Relaxed structures from a DFT study of a Si vacancy near the interface of SiO2 on Si0.75Ge0.25(001) strained to Si

They can include metastable forms and reference structures, such as a clean host or a free molecule. Learned potentials proposed many of the starting structures, and made any amorphous part.

A periodic cell (Ge20H6O69Si112), relaxed in r2SCAN:
207
Lattice="10.8886 0 0 0 10.8886 0 0.5327 0.1803 30.2467" pbc="T T T"
O 8.37 2.76 0.149
Si 3.781 9.448 0.514
Si 7.365 1.555 0.703
Si 6.569 6.613 0.71
H 2.379 2.63 0.77
Si 9.405 3.872 0.796
Si 4.28 4.321 0.771
Si 1.455 1.493 0.866
Si 5.304 8.159 1.905
Si 8.461 10.764 1.899
Si 5.661 2.74 1.997
Si 8.148 5.414 2.016
Si 2.543 5.665 2.014
Si 0.651 7.627 2.038
Si 2.77 10.881 2.061
Si 10.829 2.645 2.172
Si 9.656 6.788 3.239
Si 6.897 9.524 3.169
Si 4.212 1.373 3.321
Si 1.448 4.032 3.354
Si 4.102 6.78 3.399
Si 1.514 9.387 3.382
Si 9.511 1.24 3.464
Si 6.939 4.027 3.474
Si 8.275 8.184 4.595
Si 2.857 2.715 4.712
Ge 10.923 5.367 4.738
Ge 0.085 10.769 4.743
Ge 5.541 10.81 4.689
Si 8.297 2.678 4.838
Ge 5.508 5.404 4.767
Si 2.871 8.159 4.83
Ge 1.491 1.318 6.109
Ge 1.446 6.779 6.147
Ge 6.959 6.824 6.097
Si 9.573 9.453 6.131
Ge 6.885 1.321 6.164
Si 4.147 4.044 6.167
Si 9.619 4.024 6.21
Si 4.2 9.505 6.189
Si 5.514 2.704 7.534
Si 11.005 2.672 7.537
Si 2.816 5.405 7.545
Si 8.276 5.416 7.526
Si 10.944 8.133 7.522
Si 5.567 8.158 7.53
Si 8.27 10.835 7.535
Si 2.833 10.856 7.538
Si 9.619 1.329 8.899
Si 4.157 1.359 8.887
Si 1.488 4.015 8.899
Si 6.919 4.046 8.88
Si 4.184 6.797 8.886
Si 9.618 6.77 8.894
Si 1.454 9.481 8.869
Si 6.918 9.492 8.912
Si 2.861 2.71 10.291
Si 8.282 2.715 10.273
Ge 5.543 5.4 10.277
Ge 10.981 5.369 10.264
Si 8.28 8.13 10.251
Si 2.832 8.169 10.257
Ge 10.978 10.826 10.289
Ge 5.509 10.877 10.265
Ge 1.509 1.336 11.685
Ge 6.879 1.387 11.694
Si 4.202 4.043 11.702
Si 9.632 4.032 11.697
Ge 1.501 6.76 11.662
Ge 6.947 6.791 11.699
Si 9.588 9.446 11.659
Si 4.144 9.535 11.674
Si 11.017 2.691 13.048
Si 10.932 8.071 13.009
Si 5.534 8.207 12.996
Si 8.213 10.802 12.99
Si 2.895 5.411 13.071
Si 8.316 5.398 13.097
Si 2.843 10.872 13.134
Si 5.53 2.756 13.159
Si 9.59 1.266 14.263
Si 1.407 9.401 14.322
Si 1.535 4.034 14.403
Si 4.249 6.866 14.379
Si 6.864 9.502 14.425
Si 4.176 1.392 14.55
Si 6.965 4.107 14.513
Si 9.635 6.767 14.497
Si 10.887 10.728 15.592
Si 8.364 2.629 15.72
Si 2.793 8.138 15.715
Ge 11.077 5.383 15.826
Ge 5.76 5.724 15.844
Si 8.263 8.195 15.798
Si 3.022 2.955 15.923
Ge 5.571 10.899 15.904
O 1.069 0.854 16.311
Si 10.077 3.583 16.999
Si 4.197 4.581 17.074
Si 1.803 6.55 17.13
Si 3.949 9.601 17.098
Si 9.407 9.731 17.095
Si 7.287 1.138 17.166
O 2.33 2.604 17.429
Si 0.827 1.981 17.451
Ge 6.933 7.163 17.499
O 3.015 5.576 17.654
O 8.36 10.88 17.658
H 3.023 10.524 17.812
O 5.004 3.943 18.338
H 9.656 3.95 18.364
O 9.986 8.943 18.417
O 6.791 1.981 18.477
O 1.097 7.187 18.453
Si 5.349 8.566 18.602
O 0.387 1.2 18.798
Si 6.308 3.393 19.107
O 7.538 4.459 19.131
O 9.581 6.396 19.195
Si 10.621 7.652 19.173
Si 7.999 6.009 19.384
O 5.963 9.851 19.449
O 4.76 7.541 19.753
Si 10.949 1.224 20.374
O 5.836 3.147 20.619
O 9.344 1.168 20.668
O 11.017 8.121 20.671
Si 5.646 10.429 20.934
O 4.65 0.808 20.97
O 0.685 2.583 20.961
O 7.745 6.288 20.981
O 0.696 10.756 21.014
O 3.266 2.975 21.314
Si 4.566 7.694 21.357
Si 4.731 2.346 21.476
Si 10.899 9.418 21.628
O 7.033 10.936 21.573
O 1.594 4.966 21.703
O 3.047 7.269 21.713
Si 8.598 0.277 21.809
O 4.923 9.227 21.762
Si 1.785 3.344 21.858
O 9.318 9.715 21.857
O 5.527 6.713 22.194
Si 7.008 6.129 22.421
Si 2.382 6.077 22.578
O 6.947 4.588 22.936
O 5.279 2.467 22.998
O 0.71 9.119 23.044
O 8.803 1.036 23.216
O 3.552 5.252 23.342
O 1.526 2.832 23.368
O 7.699 7.019 23.593
O 1.469 6.716 23.74
Si 6.217 3.467 23.862
H 1.899 3.313 24.114
Si 0.665 8.026 24.227
O 10.066 7.537 24.53
Si 8.205 1.245 24.692
O 7.278 2.573 24.693
Si 3.954 5.124 24.892
Si 8.572 7.174 24.947
O 5.281 4.217 24.954
O 7.347 10.806 25.094
H 3.189 10.335 25.297
O 4.235 6.568 25.546
O 2.671 4.403 25.581
O 1.286 8.676 25.561
O 9.452 1.464 25.699
O 8.532 5.726 25.71
O 5.592 8.834 25.803
O 8.075 8.378 25.935
Si 6.998 9.592 26.106
Si 2.415 9.583 26.29
O 0.78 2.843 26.499
Si 4.685 7.73 26.567
Si 10.209 2.228 26.9
Si 2.062 3.728 26.919
O 3.389 8.534 27.096
O 9.281 3.536 27.248
Si 8.959 5.128 27.157
O 1.746 10.646 27.305
O 3.233 2.803 27.522
O 10.246 5.983 27.627
O 6.887 10.269 27.583
O 5.42 4.347 27.68
O 5.519 7.001 27.784
O 5.432 1.634 28.039
O 1.718 4.879 27.993
O 10.478 1.094 28.052
Si 4.645 3.022 28.249
O 7.726 5.456 28.164
Si 6.146 5.62 28.341
Si 0.866 0.205 28.591
Si 6.199 0.348 28.692
Si 0.541 5.733 28.704
O 1.157 7.148 29.148
O 0.572 9.711 29.415
O 5.151 10.351 29.55
O 7.343 0.991 29.606
O 1.689 1.193 29.565
O 4.432 3.51 29.774
H 7.747 7.429 29.782
O 10.812 4.838 29.897
O 3.053 8.828 30.042
O 5.96 5.646 30.058
Si 1.438 8.47 30.066

A periodic cell (Ge20H6O69Si112, charge -1, net moment 1 μB), relaxed in r2SCAN:
207
Lattice="10.8886 0 0 0 10.8886 0 0.5327 0.1803 30.2467" pbc="T T T"
O 8.304 2.747 0.246
Si 1.1 1.071 0.473
Si 4.013 9.301 0.551
Si 4.378 4.134 0.652
Si 1.81 7.219 0.704
Si 7.426 7.394 0.701
Si 7.236 1.596 0.757
Si 9.427 3.796 0.861
Si 9.156 9.041 0.942
O 1.167 8.235 1.827
Si 2.769 10.881 1.798
Si 2.798 5.409 1.87
Si 5.586 8.187 1.936
Si 5.645 2.758 2.042
Si 8.298 5.554 1.952
Si 0.04 2.501 2.056
Si 8.219 10.84 2.095
Si 1.588 9.295 3.076
Si 4.116 1.381 3.221
Si 1.42 4.035 3.248
Si 9.656 7.045 3.164
Si 4.236 6.723 3.259
Si 7.01 4.119 3.356
Si 6.794 9.541 3.422
Si 9.609 1.223 3.462
Si 2.796 2.722 4.639
Ge 10.878 5.469 4.573
Si 2.883 8.093 4.629
Ge 0.105 10.575 4.593
Si 8.321 2.718 4.733
Ge 5.538 5.37 4.724
Si 8.214 8.127 4.674
Ge 5.41 10.907 4.727
Ge 1.45 1.243 5.988
Ge 1.469 6.752 6.032
Ge 6.891 1.379 6.099
Si 4.141 4.015 6.097
Si 9.654 4.056 6.102
Ge 6.899 6.793 6.13
Si 9.571 9.409 6.106
Si 4.116 9.468 6.107
Si 10.977 2.639 7.432
Si 5.514 2.715 7.496
Si 2.814 5.393 7.468
Si 8.279 5.383 7.478
Si 5.496 8.148 7.497
Si 10.971 8.1 7.458
Si 2.788 10.829 7.474
Si 8.263 10.842 7.46
Si 4.146 1.335 8.815
Si 9.597 1.332 8.843
Si 1.476 3.985 8.806
Si 9.625 6.751 8.833
Si 1.431 9.465 8.835
Si 6.894 9.492 8.837
Si 6.914 4.045 8.852
Si 4.141 6.786 8.86
Si 2.851 2.698 10.221
Si 8.268 2.706 10.241
Ge 10.978 5.342 10.205
Ge 5.533 5.407 10.24
Si 8.272 8.126 10.179
Si 2.803 8.161 10.235
Ge 10.951 10.823 10.241
Ge 5.497 10.867 10.216
Ge 1.497 1.333 11.634
Ge 1.474 6.746 11.63
Si 9.567 9.44 11.612
Si 4.133 9.529 11.639
Ge 6.861 1.378 11.661
Si 4.185 4.035 11.652
Si 9.623 4.028 11.659
Ge 6.94 6.801 11.654
Si 11.012 2.691 13.011
Si 2.886 5.406 13.035
Si 10.911 8.072 12.98
Si 5.527 8.211 12.968
Si 8.199 10.795 12.96
Si 5.509 2.755 13.125
Si 8.307 5.405 13.058
Si 2.83 10.873 13.096
Si 9.584 1.265 14.227
Si 1.396 9.406 14.297
Si 1.526 4.037 14.377
Si 4.24 6.865 14.352
Si 6.85 9.505 14.408
Si 4.156 1.394 14.529
Si 6.949 4.114 14.475
Si 9.615 6.775 14.474
Si 10.871 10.73 15.573
Si 8.35 2.633 15.677
Si 2.79 8.144 15.698
Ge 11.07 5.397 15.796
Ge 5.748 5.728 15.831
Si 8.242 8.195 15.789
Si 3.004 2.961 15.91
Ge 5.557 10.906 15.89
O 1.032 0.844 16.339
Si 10.052 3.602 16.958
Si 7.278 1.157 17.144
Si 4.186 4.586 17.065
Si 1.79 6.561 17.118
Si 3.948 9.6 17.102
Si 9.388 9.737 17.075
Si 0.792 2.002 17.446
O 2.3 2.616 17.414
Ge 6.917 7.176 17.507
O 3.002 5.584 17.644
O 8.349 10.895 17.639
H 3.01 10.527 17.795
O 4.998 3.962 18.337
H 9.616 3.98 18.315
O 1.087 7.204 18.444
O 9.979 8.966 18.404
O 6.795 2.011 18.457
Si 5.349 8.59 18.639
O 0.338 1.277 18.82
Si 6.305 3.413 19.105
O 7.532 4.484 19.146
O 9.579 6.433 19.221
Si 10.622 7.688 19.177
Si 7.996 6.035 19.398
O 5.957 9.885 19.482
O 4.787 7.566 19.807
Si 10.945 1.292 20.405
O 5.836 3.156 20.617
O 11.035 8.186 20.665
O 9.353 1.233 20.76
O 4.662 0.835 21.021
O 0.693 2.65 20.98
O 7.743 6.312 20.996
Si 5.667 10.461 20.977
O 0.714 10.818 21.009
O 3.268 3.028 21.317
Si 4.596 7.72 21.414
Si 4.728 2.385 21.498
Si 10.942 9.475 21.642
O 7.06 10.962 21.612
O 1.584 5.029 21.749
O 3.072 7.308 21.765
O 4.958 9.255 21.81
Si 8.62 0.317 21.893
Si 1.795 3.405 21.884
O 9.365 9.765 21.909
O 5.56 6.746 22.26
Si 7.039 6.133 22.453
Si 2.374 6.136 22.635
O 6.969 4.58 22.923
O 5.254 2.525 23.024
O 0.801 9.195 23.038
O 8.809 1.042 23.32
O 1.546 2.87 23.386
O 3.525 5.277 23.381
O 7.775 6.959 23.637
O 1.473 6.802 23.795
Si 6.213 3.51 23.888
H 1.927 3.33 24.142
Si 0.71 8.15 24.268
O 10.077 7.742 24.521
O 7.248 2.6 24.729
Si 8.172 1.27 24.787
Si 3.946 5.18 24.932
O 5.312 4.326 24.957
Si 8.639 7.226 24.983
O 7.284 10.833 25.136
O 4.161 6.654 25.535
O 2.7 4.403 25.627
O 1.304 8.803 25.609
O 9.377 1.52 25.843
O 8.784 5.841 25.824
O 8.008 8.393 25.92
O 5.5 8.905 25.983
H 2.901 10.684 26.122
Si 6.959 9.607 26.157
O 0.75 2.884 26.535
Si 4.601 7.729 26.668
Si 2.198 9.558 26.745
Si 10.184 2.308 27.015
Si 2.041 3.758 26.962
Si 9.008 5.25 27.325
O 3.281 8.447 27.266
O 9.334 3.657 27.354
O 3.143 2.749 27.561
O 7.027 10.279 27.628
O 5.358 4.199 27.686
O 5.426 6.886 27.784
O 5.352 1.484 27.955
O 1.724 4.977 27.984
O 10.225 6.109 28.006
O 1.293 10.126 27.966
O 7.632 5.458 28.131
O 10.428 1.236 28.219
Si 4.59 2.879 28.26
Si 6.045 5.507 28.382
Si 6.198 0.296 28.687
Si 0.601 5.67 28.944
Si 11.252 10.943 29.051
H 7.601 7.43 29.517
O 5.199 10.189 29.471
O 7.242 1.036 29.648
O 10.277 9.821 29.72
H 2.299 2.226 29.836
O 4.379 3.161 29.839
O 1.259 6.898 29.795
O 10.926 4.503 29.891
O 5.746 5.406 29.972
O 3.514 8.304 30.24

A periodic cell (Ge20H6O69Si112, charge -2), relaxed in r2SCAN:
207
Lattice="10.8886 0 0 0 10.8886 0 0.5327 0.1803 30.2467" pbc="T T T"
O 8.397 2.622 0.228
H 2.062 2.858 0.42
Si 3.675 9.447 0.561
Si 4.472 4.036 0.718
Si 7.446 1.376 0.776
Si 1.414 1.598 0.813
Si 9.376 3.822 0.849
Si 7.387 7.487 0.85
Si 2.749 5.339 1.752
Si 5.343 8.164 1.815
Si 8.175 5.536 1.929
Si 2.772 0.144 2.047
Si 10.463 8.748 1.982
Si 5.815 2.643 2.084
Si 8.59 10.55 2.053
Si 10.824 2.65 2.236
Si 4.061 6.719 3.184
Si 9.613 6.876 3.23
Si 6.803 9.484 3.218
Si 1.521 4.056 3.303
Si 1.377 9.593 3.329
Si 4.237 1.425 3.375
Si 6.984 4.143 3.431
Si 9.509 1.277 3.538
Ge 0.118 5.474 4.646
Si 2.804 8.167 4.597
Si 8.196 8.156 4.638
Si 2.845 2.76 4.739
Ge 5.464 5.477 4.699
Ge 5.558 10.874 4.732
Si 8.277 2.778 4.827
Ge 0.092 10.881 4.863
Si 4.159 4.103 6.147
Si 9.673 4.111 6.14
Ge 6.902 6.822 6.131
Ge 1.483 6.851 6.099
Si 4.141 9.486 6.073
Si 9.538 9.476 6.122
Ge 1.513 1.398 6.188
Ge 6.892 1.406 6.18
Si 5.507 2.765 7.538
Si 10.998 2.759 7.543
Si 8.286 5.435 7.503
Si 2.826 5.468 7.519
Si 5.509 8.192 7.501
Si 10.941 8.166 7.49
Si 2.842 10.844 7.511
Si 8.262 10.879 7.529
Si 4.154 1.378 8.858
Si 9.614 1.38 8.884
Si 1.49 4.087 8.89
Si 6.927 4.083 8.877
Si 4.169 6.839 8.891
Si 9.615 6.804 8.868
Si 1.445 9.503 8.855
Si 6.882 9.532 8.875
Si 8.261 8.169 10.208
Si 2.854 2.742 10.258
Si 8.274 2.745 10.273
Ge 5.546 5.442 10.266
Ge 10.974 5.419 10.262
Si 2.812 8.2 10.261
Ge 5.5 10.914 10.258
Ge 10.972 10.865 10.266
Si 9.572 9.479 11.629
Ge 1.503 1.372 11.665
Ge 6.872 1.415 11.694
Si 4.199 4.069 11.678
Si 9.628 4.067 11.688
Ge 1.487 6.796 11.672
Ge 6.946 6.832 11.685
Si 4.133 9.571 11.666
Si 11.009 2.72 13.035
Si 10.909 8.111 13.002
Si 5.525 8.24 12.984
Si 8.207 10.826 12.985
Si 2.889 5.431 13.057
Si 8.307 5.431 13.085
Si 2.83 10.907 13.123
Si 5.514 2.783 13.152
Si 9.588 1.292 14.257
Si 1.39 9.44 14.313
Si 1.528 4.055 14.394
Si 4.242 6.89 14.362
Si 6.852 9.527 14.42
Si 4.16 1.419 14.55
Si 6.955 4.133 14.498
Si 9.619 6.799 14.49
Si 10.872 10.752 15.597
Si 8.348 2.65 15.707
Si 2.777 8.161 15.693
Ge 11.064 5.406 15.809
Ge 5.747 5.743 15.834
Si 8.239 8.213 15.8
Si 3.002 2.978 15.925
Ge 5.554 10.919 15.902
O 1.044 0.859 16.36
Si 10.055 3.612 16.985
Si 4.184 4.604 17.065
Si 1.79 6.571 17.107
Si 3.935 9.607 17.092
Si 9.383 9.748 17.089
Si 7.272 1.16 17.156
O 2.305 2.635 17.436
Si 0.8 2.014 17.466
Ge 6.912 7.175 17.504
O 3.004 5.604 17.646
O 8.344 10.903 17.661
H 3.012 10.525 17.818
O 4.988 3.973 18.339
H 9.628 3.982 18.348
O 1.081 7.21 18.43
O 9.966 8.963 18.418
O 6.776 2.005 18.469
Si 5.316 8.558 18.608
O 0.359 1.27 18.835
Si 6.283 3.408 19.109
O 7.513 4.474 19.163
O 9.568 6.408 19.183
Si 10.607 7.665 19.157
Si 7.984 6.027 19.388
O 5.913 9.849 19.463
O 4.732 7.53 19.762
Si 10.919 1.235 20.408
O 5.794 3.131 20.611
O 9.316 1.155 20.704
O 11.021 8.118 20.654
O 4.631 0.793 21.022
O 0.642 2.574 21.047
O 7.754 6.321 20.986
Si 5.616 10.405 20.959
O 0.679 10.753 21.002
O 3.231 2.953 21.329
Si 4.552 7.659 21.371
Si 4.705 2.342 21.497
Si 10.9 9.406 21.622
O 7.016 10.89 21.58
O 3.041 7.224 21.737
Si 8.577 0.236 21.832
O 1.565 4.947 21.763
O 4.902 9.195 21.78
O 9.316 9.684 21.848
Si 1.768 3.328 21.922
O 5.525 6.673 22.189
Si 7.02 6.119 22.427
Si 2.371 6.054 22.633
O 6.989 4.561 22.89
O 5.256 2.499 23.01
O 0.736 9.115 23.023
O 8.764 0.958 23.251
O 1.547 2.805 23.431
O 3.524 5.21 23.39
O 7.689 6.998 23.611
O 1.464 6.724 23.777
Si 6.237 3.482 23.857
H 1.939 3.258 24.186
Si 0.663 8.049 24.237
O 10.049 7.582 24.484
Si 8.185 1.219 24.733
O 7.267 2.552 24.674
O 5.356 4.298 24.934
Si 3.972 5.121 24.94
Si 8.582 7.167 24.962
O 7.329 10.803 25.201
H 3.236 10.275 25.275
O 4.177 6.601 25.526
O 1.264 8.721 25.56
O 9.469 1.503 25.661
O 2.761 4.329 25.661
O 8.602 5.728 25.714
O 8.082 8.366 25.941
O 5.588 8.793 25.894
Si 6.994 9.552 26.193
Si 2.427 9.599 26.294
O 0.762 2.913 26.512
Si 4.645 7.689 26.634
Si 10.199 2.27 26.886
Si 2.061 3.743 27.009
O 3.346 8.526 27.125
O 9.243 3.539 27.243
Si 8.905 5.134 27.208
O 1.784 10.739 27.237
O 3.124 2.735 27.679
O 5.283 4.208 27.666
O 6.921 10.163 27.688
O 10.162 5.988 27.761
O 5.4 6.874 27.813
O 5.424 1.476 27.893
O 10.455 1.105 27.994
O 1.691 4.977 27.981
O 7.588 5.386 28.086
Si 4.628 2.841 28.275
Si 6.012 5.475 28.405
Si 0.823 0.184 28.513
Si 6.134 0.257 28.732
Si 11.372 5.699 28.815
O 11.338 9.622 29.128
O 0.997 7.083 29.447
O 4.994 10.297 29.507
O 1.566 1.048 29.632
H 7.757 7.415 29.626
O 7.231 0.901 29.714
O 4.614 3.016 29.867
O 10.81 4.614 29.86
O 5.769 5.336 29.988
Si 1.203 8.553 30.147
O 2.826 8.886 30.221

A periodic cell (Ge20H6O69Si112, charge -2), relaxed in r2SCAN:
207
Lattice="10.8886 0 0 0 10.8886 0 0.5327 0.1803 30.2467" pbc="T T T"
O 8.363 2.573 0.342
Si 3.863 9.198 0.366
Si 8.992 9.002 0.554
Si 1.282 1.19 0.71
Si 7.286 7.315 0.723
Si 7.211 1.492 0.799
Si 4.327 4.115 0.752
Si 9.429 3.687 0.903
Si 10.742 7.639 1.269
Si 2.674 5.402 1.79
Si 2.98 10.88 1.834
Si 8.207 5.425 1.932
Si 5.467 8.21 1.894
O 1.123 8.466 1.879
Si 8.267 10.693 2.044
Si 5.664 2.702 2.072
Si 0.108 2.551 2.199
Si 1.701 9.405 3.124
Si 4.181 6.644 3.167
Si 9.707 6.652 3.21
Si 4.221 1.331 3.313
Si 1.622 3.965 3.32
Si 9.639 1.142 3.432
Si 6.993 4.036 3.401
Si 6.869 9.388 3.378
Si 2.939 8.049 4.607
Si 8.377 8.07 4.626
Ge 0.19 10.604 4.642
Si 2.912 2.646 4.741
Si 8.356 2.633 4.729
Ge 0.169 5.303 4.658
Ge 5.538 5.378 4.697
Ge 5.544 10.804 4.729
Ge 1.539 1.206 6.063
Ge 6.954 1.308 6.126
Si 4.225 4 6.141
Si 9.709 3.959 6.114
Ge 1.543 6.741 6.059
Ge 7.006 6.731 6.08
Si 4.201 9.395 6.096
Si 9.674 9.364 6.109
Si 0.168 2.593 7.474
Si 5.586 2.669 7.516
Si 8.347 5.322 7.472
Si 2.882 5.367 7.497
Si 0.156 8.061 7.49
Si 5.6 8.092 7.472
Si 2.878 10.748 7.493
Si 8.34 10.781 7.471
Si 4.21 1.287 8.824
Si 1.541 3.959 8.832
Si 9.683 6.698 8.835
Si 6.96 9.443 8.841
Si 9.668 1.276 8.859
Si 6.989 3.992 8.865
Si 4.231 6.75 8.86
Si 1.518 9.407 8.86
Si 2.913 2.653 10.229
Ge 11.037 5.306 10.224
Ge 5.6 5.356 10.245
Si 8.33 8.075 10.181
Ge 5.56 10.822 10.224
Si 8.339 2.656 10.254
Si 2.892 8.115 10.25
Ge 11.027 10.773 10.25
Ge 1.556 1.295 11.645
Ge 1.542 6.706 11.639
Si 9.625 9.395 11.611
Ge 6.92 1.335 11.668
Si 4.245 3.992 11.656
Si 9.683 3.987 11.673
Ge 6.995 6.757 11.662
Si 4.196 9.494 11.656
Si 11.067 2.649 13.022
Si 2.942 5.359 13.042
Si 10.967 8.033 12.981
Si 5.581 8.167 12.978
Si 8.256 10.747 12.962
Si 5.565 2.714 13.129
Si 8.358 5.362 13.067
Si 2.886 10.837 13.108
Si 9.631 1.225 14.23
Si 1.44 9.372 14.299
Si 1.578 3.997 14.384
Si 4.284 6.825 14.359
Si 6.901 9.464 14.411
Si 4.207 1.364 14.534
Si 6.994 4.077 14.481
Si 9.662 6.741 14.476
Si 10.913 10.693 15.575
Si 8.392 2.593 15.678
Si 2.823 8.103 15.698
Ge 11.116 5.363 15.794
Ge 5.789 5.689 15.839
Si 8.278 8.153 15.799
Si 3.053 2.926 15.917
Ge 5.605 10.87 15.887
O 1.073 0.81 16.34
Si 10.091 3.574 16.953
Si 7.318 1.121 17.146
Si 4.225 4.554 17.074
Si 1.824 6.524 17.127
Si 3.977 9.573 17.08
Si 9.423 9.7 17.072
Si 0.831 1.977 17.435
O 2.343 2.58 17.42
Ge 6.937 7.144 17.521
O 8.388 10.859 17.645
O 3.04 5.552 17.653
H 3.044 10.504 17.775
H 9.651 3.948 18.311
O 5.03 3.931 18.352
O 10.01 8.924 18.4
O 6.828 1.976 18.457
O 1.107 7.152 18.456
Si 5.343 8.555 18.628
O 0.366 1.258 18.807
Si 6.333 3.371 19.117
O 7.558 4.444 19.175
O 9.589 6.393 19.233
Si 10.637 7.643 19.177
Si 8.005 6.003 19.416
O 5.94 9.85 19.477
O 4.733 7.549 19.788
Si 10.94 1.264 20.383
O 5.854 3.094 20.622
O 9.34 1.204 20.697
O 11.026 8.151 20.665
O 4.64 0.798 21.032
O 0.68 2.608 20.996
O 7.737 6.297 21.009
Si 5.646 10.425 20.97
O 0.703 10.787 20.98
O 3.262 2.989 21.275
Si 4.551 7.691 21.397
Si 4.718 2.351 21.495
Si 10.919 9.456 21.619
O 7.042 10.938 21.582
O 1.603 4.983 21.707
Si 8.6 0.312 21.848
O 3.031 7.29 21.771
O 4.939 9.219 21.802
Si 1.801 3.367 21.872
O 9.344 9.76 21.88
O 5.51 6.694 22.214
Si 6.998 6.125 22.453
Si 2.327 6.106 22.626
O 6.925 4.578 22.932
O 5.199 2.531 23.028
O 0.771 9.185 23.016
O 8.774 1.089 23.245
O 1.582 2.849 23.385
O 3.456 5.3 23.452
O 7.686 6.985 23.637
O 1.307 6.733 23.698
Si 6.151 3.52 23.9
H 1.915 3.336 24.145
Si 0.63 8.106 24.21
O 9.98 7.794 24.486
Si 8.149 1.293 24.725
O 7.195 2.602 24.712
O 5.255 4.335 24.971
Si 3.912 5.236 25.004
Si 8.556 7.262 24.984
O 7.286 10.834 25.05
O 1.317 8.68 25.526
O 4.192 6.722 25.551
O 9.39 1.587 25.721
O 2.662 4.538 25.759
O 8.717 5.88 25.813
O 7.932 8.426 25.923
O 5.446 8.984 26.042
Si 6.918 9.678 26.147
H 2.75 10.686 26.076
O 0.638 3.106 26.562
Si 4.551 7.797 26.723
Si 2.087 9.524 26.679
Si 10.101 2.401 26.943
Si 1.934 3.935 27.085
O 9.137 3.658 27.295
Si 8.852 5.257 27.317
O 3.202 8.496 27.28
O 7.016 10.453 27.552
O 2.965 2.856 27.7
O 5.124 4.306 27.719
O 1.023 10.029 27.777
O 5.26 1.582 27.917
O 5.313 6.967 27.885
O 10.36 1.294 28.091
O 1.595 5.176 28.091
O 7.449 5.455 28.053
O 10.029 6.08 28.08
Si 4.463 2.937 28.319
Si 5.895 5.55 28.444
Si 6.133 0.392 28.646
Si 10.928 10.826 28.803
Si 11.264 5.677 29.082
O 9.731 9.83 29.261
O 5.186 10.238 29.384
H 7.526 7.224 29.547
O 7.173 1.114 29.626
O 10.809 4.326 29.825
H 2.285 2.274 29.904
O 4.388 3.124 29.913
O 5.71 5.373 30.037
O 0.695 6.866 30.146
O 0.829 0.301 30.157
